Relaxed structures: In0.75Al0.125Ga0.125As/In0.875Al0.125As on In0.625Al0.375As(001)

Each layer is strained to the substrate's lattice, and an alloy is one quasirandom cell.

A superlattice of the two layers (Al6As48Ga4In38), relaxed in r2SCAN:
96
Lattice="8.3835 0 0 0 8.3835 0 0 0 36.5249" pbc="T T T"
In 8.369 4.205 0.718
Al 4.202 8.374 0.74
In 8.366 8.372 0.672
Ga 4.205 4.211 0.754
As 2.176 0.015 2.126
As 2.183 4.181 2.152
As 6.2 4.28 2.217
As 6.201 8.293 2.193
In 2.126 2.091 3.729
In 6.261 2.089 3.683
In 2.111 6.296 3.681
Ga 6.248 6.292 3.662
As 8.269 6.288 5.106
As 8.362 2.095 5.243
As 4.287 6.291 5.151
As 4.216 2.093 5.292
In 4.231 4.236 6.775
In 8.334 4.233 6.764
In 4.23 8.339 6.777
In 8.333 8.34 6.764
As 2.098 4.202 8.282
As 2.098 8.373 8.277
As 6.276 4.296 8.408
As 6.274 8.277 8.405
In 6.256 2.093 9.85
In 2.133 6.29 9.848
In 2.141 2.093 9.853
Al 6.257 6.288 9.854
As 8.284 6.301 11.228
As 8.379 2.082 11.351
As 4.294 6.295 11.382
As 4.215 2.089 11.503
Ga 4.229 4.23 12.804
In 8.344 4.233 12.815
Al 4.226 8.345 12.82
In 8.341 8.339 12.866
As 2.199 4.218 14.185
As 2.217 8.357 14.227
As 6.181 4.286 14.318
As 6.156 8.281 14.361
In 2.168 2.115 15.746
In 6.22 2.11 15.8
In 2.157 6.268 15.8
Ga 6.214 6.264 15.806
As 0.017 2.095 17.235
As 8.284 6.279 17.167
As 4.177 2.198 17.429
As 4.282 6.184 17.36
Al 4.206 4.204 18.844
In 8.372 4.204 18.78
In 4.202 8.368 18.839
In 8.369 8.363 18.769
As 2.181 4.205 20.264
As 6.205 4.187 20.282
As 6.308 0.004 20.37
As 2.074 8.377 20.352
In 2.104 2.119 21.895
In 6.282 2.118 21.898
In 2.103 6.268 21.889
In 6.281 6.266 21.883
As 8.38 6.278 23.441
As 4.203 2.097 23.481
As 8.374 2.105 23.47
As 4.196 6.288 23.452
In 4.217 4.209 25.03
In 8.36 4.208 25.029
In 4.215 8.368 25.034
In 8.36 8.366 25.034
As 2.095 4.192 26.545
As 2.104 0.001 26.57
As 6.29 4.295 26.64
As 6.278 8.283 26.664
In 2.114 2.112 28.114
In 6.277 2.111 28.11
In 2.111 6.273 28.117
Al 6.278 6.273 28.114
As 0.003 2.093 29.646
As 4.295 6.188 29.606
As 8.285 6.288 29.552
As 4.196 2.197 29.699
Al 4.211 4.213 31.108
In 4.209 8.363 31.108
In 8.37 4.214 31.166
In 8.368 8.359 31.17
As 2.227 4.206 32.577
As 6.159 4.196 32.606
As 6.258 -0.001 32.712
As 2.127 8.376 32.681
In 2.176 2.127 34.214
In 6.217 2.127 34.221
In 2.173 6.262 34.21
In 6.213 6.26 34.223
As 8.38 2.12 35.676
As 0.005 6.264 35.657
As 4.208 2.104 35.922
As 4.188 6.288 35.903
